Relaxed structures: I4/m Ta4N5(100) on Pmmn Ag3Sn(001)

3 cells of Ta4N5(100) on 3 of Ag3Sn(001), with [01-1] along [110]; the film is strained by +3.2% and −4.8% in the plane and +0.8% along its normal. The learned potential PET-MAD placed the film on the substrate, for up to three pairs of terminations. DFT then relaxed up to 6 Å on each side of the interface, with the rest of the substrate held and the rest of the film rigid, and the same atoms of each slab alone.

The interface (54 Ag, 60 N, 18 Sn and 48 Ta atoms), relaxed in r2SCAN+rVV10:
180
Lattice="4.7635 6.0215 0 -9.527 6.0215 0 0 0 43.2" pbc="T T F"
Sn -7.144 6.023 7.232
Sn -2.381 6.023 7.232
Sn 2.383 6.023 7.232
Ag -2.38 3.011 7.465
Ag -7.143 9.032 7.465
Ag -2.38 9.032 7.465
Ag 0.004 1.472 8.108
Ag -4.762 4.548 8.111
Ag 0.002 4.548 8.111
Ag -4.76 7.494 8.108
Ag 0.004 7.494 8.108
Ag -4.762 10.569 8.111
Ag -7.145 4.544 9.862
Ag -2.381 4.544 9.862
Ag 2.382 4.544 9.862
Ag -7.144 7.495 9.86
Ag -2.381 7.495 9.86
Ag 2.383 7.495 9.86
Sn 0 3.009 10.718
Ag -4.765 6.021 10.662
Ag -0.002 6.021 10.662
Ag 4.762 6.021 10.662
Sn -4.764 9.031 10.718
Sn 0 9.031 10.718
Sn -7.145 6.022 12.443
Sn -2.382 6.021 12.443
Sn 2.382 6.021 12.443
Ag -2.382 3.011 12.468
Ag 2.382 3.011 12.468
Ag -2.382 9.032 12.468
Ag 0 1.505 13.314
Ag -4.763 4.517 13.314
Ag 0 4.517 13.314
Ag -4.763 7.526 13.314
Ag 0 7.526 13.314
Ag -4.763 10.538 13.314
Ag -2.382 1.506 14.999
Ag -7.145 4.516 14.999
Ag -2.382 4.516 14.999
Ag 2.382 4.516 14.999
Ag -7.145 7.528 14.999
Ag -2.382 7.527 14.999
Ag 0 0 15.845
Ag -4.763 6.021 15.845
Ag 0 6.021 15.845
Sn -4.764 3.011 15.87
Sn 0 3.011 15.87
Sn -4.763 9.032 15.87
Sn -7.116 5.994 17.612
Sn 2.385 5.995 17.649
Ag -2.405 9.069 17.642
Ag 2.346 2.99 17.73
Ag -2.371 3.069 17.719
Sn -2.421 6.091 17.662
Ag 0.033 1.408 18.325
Ag -0.008 4.654 18.36
Ag 0.008 7.643 18.476
Ag -4.843 10.409 18.494
Ag -4.813 4.493 18.62
Ag -4.802 7.471 18.608
Ag -7.212 4.602 20.215
Ag 2.346 7.345 20.195
Ag -2.304 7.74 20.227
Ag -2.508 4.816 20.266
Ag -7.206 7.484 20.354
Sn -0.214 2.968 20.535
Ag 4.67 5.977 20.816
Ag -0.028 6.07 20.817
Sn -4.832 8.964 21.033
Ag 2.302 4.455 21.107
Sn -4.328 3.046 21.316
Ag -4.951 6.015 21.283
N -0.607 5.977 23.024
N -2.144 9.939 22.988
N 1.038 1.876 23.059
Ta 0.207 3.979 23.126
Ta -7.646 5.832 23.062
Ta -1.485 7.971 23.163
N -3.271 7.25 23.638
N -1.616 3.301 23.674
N -4.784 11.369 23.694
Ta -0.846 1.355 23.816
Ta -2.427 5.243 23.844
Ta -4.05 9.35 23.831
Ta -3.428 2.701 24.39
Ta 2.951 4.696 24.362
N 1.957 6.666 24.38
Ta -5.078 6.786 24.361
N -6 8.691 24.391
N -4.418 4.694 24.472
Ta 1.579 2.074 25.037
Ta -6.381 4.082 25.084
N 0.922 4.08 25.127
Ta 0.025 6.002 25.067
N -7.066 6.121 25.095
N -0.667 8.103 25.056
N -0.246 1.492 25.752
N -1.829 5.482 25.77
N -3.419 9.501 25.8
N -2.97 2.898 26.379
N 3.364 4.901 26.387
N -4.573 6.885 26.387
Ta -3.685 4.925 26.494
Ta 2.664 6.948 26.472
Ta -5.268 8.929 26.483
N -5.597 4.286 27.14
N 0.753 6.319 27.123
N -7.185 8.305 27.105
Ta 1.429 4.278 27.243
Ta -6.506 6.252 27.221
Ta -0.156 8.287 27.224
Ta 0.406 1.676 27.755
Ta -1.17 5.691 27.761
Ta -2.765 9.706 27.77
N -0.487 3.648 27.891
N -8.429 5.659 27.887
N -2.07 7.665 27.89
Ta -2.452 3.038 28.45
Ta 3.9 5.046 28.45
Ta -4.039 7.053 28.45
N -1.562 1.067 28.596
N -3.15 5.081 28.596
N -4.737 9.095 28.596
N 2.099 4.465 29.203
N -5.84 6.472 29.203
N 0.511 8.479 29.203
N 0.996 1.841 29.813
N -0.592 5.856 29.813
N -2.179 9.87 29.813
Ta 0.298 3.881 29.957
Ta -7.641 5.888 29.957
Ta -1.29 7.895 29.957
N -1.689 3.277 30.517
N -3.277 7.292 30.517
N -4.865 11.306 30.517
Ta -0.937 1.257 30.675
Ta -2.525 5.271 30.675
Ta -4.113 9.286 30.675
Ta -3.616 2.67 31.221
N -4.483 4.659 31.234
Ta 2.735 4.677 31.221
Ta -5.204 6.684 31.221
N 1.868 6.666 31.234
N -6.071 8.673 31.234
Ta 1.544 2.018 31.885
Ta -0.043 6.032 31.885
Ta -1.631 10.047 31.885
N 0.842 4.064 32.028
N -7.098 6.071 32.028
N -0.746 8.078 32.028
N -0.305 1.451 32.679
N -1.893 5.465 32.679
N -3.481 9.48 32.679
Ta -3.781 4.849 33.347
Ta 2.57 6.856 33.347
Ta -5.369 8.863 33.347
N -3.057 2.818 33.377
N 3.294 4.826 33.377
N -4.645 6.833 33.377
N -5.723 4.257 33.982
N 0.628 6.264 33.982
N -7.311 8.271 33.982
Ta 1.352 4.258 34.403
Ta -6.587 6.265 34.403
Ta -0.236 8.272 34.403
Ta 0.274 1.636 34.517
Ta -1.314 5.65 34.517
Ta -2.902 9.664 34.517
N -0.506 3.693 34.985
N -8.446 5.7 34.985
N -2.094 7.707 34.985
Ta -2.412 2.993 35.278
Ta 3.94 5 35.278
Ta -3.999 7.007 35.278
N -1.501 1.053 35.404
N -3.089 5.068 35.404
N -4.677 9.082 35.404
N 2.231 4.436 36.017
N -5.708 6.443 36.017
N 0.643 8.45 36.017

The strained slab of I4/m Ta4N5(100) alone (60 N and 48 Ta atoms), relaxed in r2SCAN+rVV10:
108
Lattice="4.7635 6.0215 0 -9.527 6.0215 0 0 0 26.88" pbc="T T F"
N 1.217 1.91 6.873
N -0.37 5.925 6.873
N -1.958 9.939 6.873
Ta 0.41 3.927 7.206
Ta -7.529 5.934 7.206
Ta -1.178 7.941 7.206
N -1.48 3.253 7.476
N -3.068 7.268 7.476
N -4.656 11.282 7.476
Ta -0.587 1.287 7.854
Ta -2.175 5.302 7.854
Ta -3.762 9.316 7.854
Ta -3.245 2.696 8.414
N -4.148 4.681 8.381
Ta 3.106 4.702 8.414
Ta -4.833 6.709 8.414
N 2.204 6.688 8.381
N -5.735 8.695 8.381
Ta -6.115 4.104 8.991
Ta 0.237 6.111 8.991
Ta -7.702 8.119 8.991
N 1.016 4.103 9.112
N -6.923 6.111 9.112
N -0.571 8.117 9.112
N -0.034 1.481 9.766
N -1.622 5.496 9.766
N -3.21 9.51 9.766
N -2.766 2.894 10.373
N 3.585 4.901 10.373
N -4.355 6.908 10.373
Ta -3.477 4.924 10.477
Ta 2.875 6.932 10.477
Ta -5.064 8.939 10.477
N -5.402 4.305 11.078
N 0.95 6.312 11.079
N -6.989 8.32 11.079
Ta 1.624 4.269 11.182
Ta -6.316 6.276 11.182
Ta 0.036 8.283 11.182
Ta 0.621 1.694 11.734
Ta -0.967 5.709 11.734
Ta -2.554 9.723 11.734
N -0.285 3.664 11.877
N -8.224 5.671 11.877
N -1.873 7.678 11.877
Ta -2.253 3.047 12.428
Ta -3.841 7.061 12.428
Ta -5.429 11.076 12.428
N -1.363 1.075 12.574
N -2.951 5.09 12.574
N -4.539 9.104 12.574
N 2.297 4.473 13.181
N -5.642 6.481 13.181
N 0.709 8.488 13.181
N 1.194 1.85 13.791
N -0.393 5.864 13.791
N -1.981 9.879 13.791
Ta 0.496 3.89 13.935
Ta -7.443 5.897 13.935
Ta -1.091 7.904 13.935
N -1.491 3.286 14.495
N -3.079 7.3 14.495
N -4.667 11.314 14.495
Ta -0.739 1.265 14.653
Ta -2.327 5.28 14.653
Ta -3.914 9.294 14.653
Ta -3.418 2.678 15.199
N -4.285 4.667 15.212
Ta 2.933 4.685 15.199
Ta -5.006 6.693 15.199
N 2.066 6.674 15.212
N -5.873 8.682 15.212
Ta -6.197 4.034 15.863
Ta 0.155 6.041 15.863
Ta -7.785 8.048 15.863
N 1.04 4.072 16.006
N -6.899 6.079 16.006
N -0.548 8.087 16.006
N -0.107 1.459 16.657
N -1.695 5.474 16.657
N -3.283 9.488 16.657
Ta -3.583 4.857 17.325
Ta 2.768 6.865 17.325
Ta -5.171 8.872 17.325
N -2.859 2.827 17.355
N 3.492 4.834 17.355
N -4.447 6.841 17.355
N -5.525 4.265 17.959
N 0.827 6.273 17.959
N -7.112 8.28 17.959
Ta 1.55 4.266 18.381
Ta -6.389 6.274 18.381
Ta -0.038 8.281 18.381
Ta 0.472 1.644 18.495
Ta -1.116 5.659 18.495
Ta -2.704 9.673 18.495
N -0.308 3.702 18.963
N -8.247 5.709 18.963
N -1.896 7.716 18.963
Ta -2.214 3.001 19.256
Ta -3.801 7.015 19.256
Ta -5.389 11.03 19.256
N -1.303 1.062 19.382
N -2.891 5.076 19.382
N -4.479 9.091 19.382
N 2.429 4.445 19.995
N -5.51 6.452 19.995
N 0.842 8.459 19.995

The interface (54 Ag, 60 N, 18 Sn and 48 Ta atoms), relaxed in r2SCAN+rVV10:
180
Lattice="4.7635 6.0215 0 -9.527 6.0215 0 0 0 43.2" pbc="T T F"
Sn -7.144 6.023 7.314
Sn -2.381 6.023 7.314
Sn 2.383 6.023 7.314
Ag -2.38 3.011 7.546
Ag -7.143 9.032 7.546
Ag -2.38 9.032 7.546
Ag 0.004 1.472 8.189
Ag -4.762 4.548 8.193
Ag 0.002 4.548 8.193
Ag -4.76 7.494 8.189
Ag 0.004 7.494 8.189
Ag -4.762 10.569 8.193
Ag -7.145 4.544 9.943
Ag -2.381 4.544 9.943
Ag 2.382 4.544 9.943
Ag -7.144 7.495 9.941
Ag -2.381 7.495 9.941
Ag 2.383 7.495 9.941
Ag -4.765 6.021 10.743
Ag -0.002 6.021 10.743
Ag 4.762 6.021 10.743
Sn 0 3.009 10.799
Sn -4.764 9.031 10.799
Sn 0 9.031 10.799
Ag -2.382 3.011 12.549
Ag 2.382 3.011 12.549
Sn -7.145 6.022 12.524
Sn -2.382 6.021 12.524
Sn 2.382 6.021 12.524
Ag -2.382 9.032 12.549
Ag 0 1.505 13.395
Ag -4.763 4.517 13.395
Ag 0 4.517 13.395
Ag -4.763 7.526 13.395
Ag 0 7.526 13.395
Ag -4.763 10.538 13.395
Ag -2.382 1.506 15.08
Ag -7.145 4.516 15.08
Ag -2.382 4.516 15.08
Ag 2.382 4.516 15.08
Ag -7.145 7.528 15.08
Ag -2.382 7.527 15.08
Ag 0 0 15.926
Ag -4.763 6.021 15.926
Ag 0 6.021 15.926
Sn -4.764 3.011 15.951
Sn 0 3.011 15.951
Sn -4.763 9.032 15.951
Ag -2.36 3.027 17.748
Sn -2.373 5.989 17.747
Sn -7.138 6.123 17.731
Sn 2.402 6.052 17.716
Ag -2.383 9.068 17.706
Ag 2.379 3.053 17.754
Ag 0.015 7.526 18.442
Ag -4.763 7.53 18.539
Ag -4.77 10.642 18.481
Ag -4.723 4.538 18.562
Ag -0.015 4.47 18.635
Ag 0.033 1.601 18.716
Ag -7.144 4.601 20.204
Ag -2.406 7.435 20.228
Ag -2.356 1.583 20.316
Ag 2.379 4.604 20.313
Ag -2.378 4.485 20.488
Ag -7.123 7.694 20.466
Sn -0.173 8.904 20.887
Sn -4.642 9.111 20.925
Ag -4.843 6.063 21.021
Ag 0.061 6.052 21.005
Ag -9.454 6.007 21.052
Sn 0.032 3.075 21.348
N -2.596 4.656 22.895
N 3.757 6.623 22.926
N -4.207 8.716 22.945
N 2.666 4.002 23.408
Ta -4.386 4.131 23.433
N -5.316 6.039 23.373
Ta 1.994 5.979 23.435
N 1.082 7.969 23.507
Ta -6.097 8.088 23.525
N 0.049 5.447 24.074
N -7.872 7.357 24.071
N -1.513 9.441 24.09
Ta 0.808 3.439 24.27
Ta -7.054 5.349 24.34
Ta -0.758 7.527 24.316
Ta -0.231 0.861 24.632
Ta -1.781 4.789 24.585
Ta -3.416 8.815 24.643
N -1.121 2.812 24.89
N -2.669 6.789 24.873
N -4.287 10.858 24.924
Ta -3.046 2.195 25.474
N -3.742 4.209 25.503
Ta 3.283 4.181 25.516
Ta -4.596 6.164 25.475
N 2.574 6.229 25.474
N -5.365 8.217 25.492
N 1.445 3.596 26.204
N -6.47 5.584 26.214
N -0.141 7.65 26.195
N 0.264 0.993 26.824
N -1.319 5.024 26.815
N -2.906 9.015 26.813
Ta -0.403 3.068 26.956
Ta -1.993 7.072 26.95
Ta -3.575 11.058 26.953
N -3.917 6.435 27.547
N -2.309 2.387 27.556
Ta 3.142 6.357 27.647
N -5.484 10.432 27.587
Ta -3.217 4.386 27.656
Ta -4.819 8.425 27.66
Ta 2.097 3.792 28.169
Ta -5.832 5.777 28.174
Ta 0.503 7.821 28.174
N -5.116 3.767 28.337
N 1.235 5.774 28.337
N -6.704 7.781 28.337
Ta 0.835 1.157 28.892
Ta -0.753 5.171 28.892
Ta -2.341 9.186 28.892
N 0.137 3.2 29.039
N -7.802 5.207 29.039
N -1.451 7.214 29.039
N -2.554 4.591 29.645
N 3.798 6.598 29.645
N -4.141 8.605 29.645
N 2.695 3.974 30.256
N -5.244 5.981 30.256
N 1.107 7.989 30.256
Ta -4.354 4.007 30.399
Ta 1.997 6.014 30.399
Ta -5.942 8.021 30.399
N -0.016 5.402 30.952
N -7.956 7.409 30.952
N -1.604 9.416 30.952
Ta 0.738 3.383 31.121
Ta -7.201 5.391 31.121
Ta -0.85 7.398 31.121
Ta -0.337 0.763 31.677
N -1.194 2.756 31.735
Ta -1.924 4.777 31.677
N -2.782 6.77 31.735
Ta -3.512 8.791 31.677
N -4.37 10.785 31.735
Ta -3.168 2.179 32.356
Ta 3.184 4.186 32.356
Ta -4.756 6.193 32.356
N -3.919 4.206 32.452
N 2.432 6.213 32.452
N -5.507 8.221 32.452
N 1.319 3.571 33.11
N -6.62 5.579 33.11
N -0.269 7.586 33.11
N 0.302 0.938 33.76
N -1.286 4.953 33.76
N -2.874 8.967 33.76
Ta -0.543 2.928 33.851
Ta -2.131 6.943 33.851
Ta -3.719 10.957 33.851
Ta -3.402 4.385 34.4
Ta 2.949 6.392 34.4
Ta -4.99 8.399 34.4
N -2.483 2.406 34.551
N -4.071 6.42 34.551
N -5.659 10.435 34.551
Ta 1.916 3.779 34.965
Ta -6.023 5.786 34.965
Ta 0.328 7.793 34.965
N -5.164 3.811 35.336
N 1.188 5.819 35.336
N -6.751 7.826 35.336
Ta -0.676 5.149 35.664
Ta -8.616 7.157 35.664
Ta -2.264 9.164 35.664
N 0.123 3.16 35.939
N -7.816 5.167 35.939
N -1.464 7.175 35.939

The strained slab of I4/m Ta4N5(100) alone (60 N and 48 Ta atoms), relaxed in r2SCAN+rVV10:
108
Lattice="4.7635 6.0215 0 -9.527 6.0215 0 0 0 26.88" pbc="T T F"
N -1.025 0.689 6.973
N -2.613 4.703 6.973
N -4.201 8.718 6.973
N 2.652 4.054 7.467
N -5.287 6.061 7.467
N 1.064 8.068 7.467
Ta -4.34 4.131 7.611
Ta 2.011 6.138 7.611
Ta -5.928 8.146 7.611
N 0.113 5.453 8.071
N -7.826 7.46 8.071
N -1.475 9.467 8.071
Ta 0.911 3.493 8.417
Ta -7.028 5.499 8.417
Ta -0.676 7.506 8.417
Ta -0.174 0.863 8.607
Ta -1.762 4.877 8.607
Ta -3.35 8.892 8.607
N -1.046 2.866 8.951
N -2.634 6.88 8.951
N -4.222 10.895 8.951
N -3.713 4.279 9.545
N 2.639 6.286 9.545
N -5.301 8.293 9.545
Ta -2.963 2.253 9.56
Ta -4.551 6.268 9.56
Ta -6.139 10.282 9.56
N 1.503 3.664 10.272
N -6.436 5.671 10.272
N -0.085 7.678 10.272
N 0.304 1.051 10.871
N -1.284 5.066 10.871
N -2.871 9.08 10.871
Ta -0.376 3.101 11.025
Ta -1.964 7.116 11.025
Ta -3.552 11.13 11.025
N -2.269 2.467 11.643
N -3.857 6.482 11.642
N -5.445 10.496 11.643
Ta -3.178 4.442 11.708
Ta 3.173 6.449 11.708
Ta -4.766 8.457 11.708
Ta 2.142 3.853 12.231
Ta -5.798 5.86 12.231
Ta 0.554 7.867 12.231
N -5.074 3.828 12.396
N 1.277 5.835 12.396
N -6.662 7.842 12.396
Ta 0.877 1.218 12.951
Ta -0.711 5.232 12.951
Ta -2.299 9.247 12.951
N 0.179 3.261 13.098
N -7.76 5.268 13.098
N -1.409 7.275 13.098
N -0.924 0.637 13.705
N -2.511 4.652 13.705
N -4.099 8.666 13.705
N 2.737 4.035 14.315
N -5.202 6.043 14.315
N 1.149 8.05 14.315
Ta -4.312 4.068 14.459
Ta 2.039 6.075 14.459
Ta -5.9 8.082 14.459
N 0.026 5.463 15.011
N -7.914 7.47 15.011
N -1.562 9.477 15.011
Ta 0.78 3.444 15.18
Ta -7.159 5.452 15.18
Ta -0.808 7.459 15.18
Ta -0.295 0.824 15.737
Ta -1.882 4.838 15.737
Ta -3.47 8.852 15.737
N -1.153 2.817 15.795
N -2.74 6.831 15.795
N -4.328 10.846 15.795
Ta -3.126 2.24 16.415
Ta 3.226 4.247 16.415
Ta -4.714 6.254 16.415
N -3.877 4.267 16.511
N 2.474 6.274 16.511
N -5.465 8.282 16.511
N 1.361 3.632 17.17
N -6.578 5.64 17.17
N -0.227 7.647 17.17
N 0.344 0.999 17.82
N -1.244 5.014 17.82
N -2.832 9.028 17.82
Ta -0.501 2.989 17.911
Ta -2.089 7.004 17.911
Ta -3.677 11.018 17.911
Ta -3.36 4.446 18.459
Ta 2.991 6.453 18.459
Ta -4.948 8.46 18.459
N -2.442 2.467 18.611
N -4.029 6.481 18.611
N -5.617 10.496 18.611
Ta 1.958 3.84 19.025
Ta -5.981 5.847 19.025
Ta 0.37 7.854 19.025
N -5.122 3.872 19.396
N 1.23 5.88 19.396
N -6.709 7.887 19.396
Ta -0.634 5.21 19.724
Ta -8.574 7.218 19.724
Ta -2.222 9.225 19.724
N 0.165 3.221 19.999
N -7.774 5.228 19.999
N -1.423 7.236 19.999
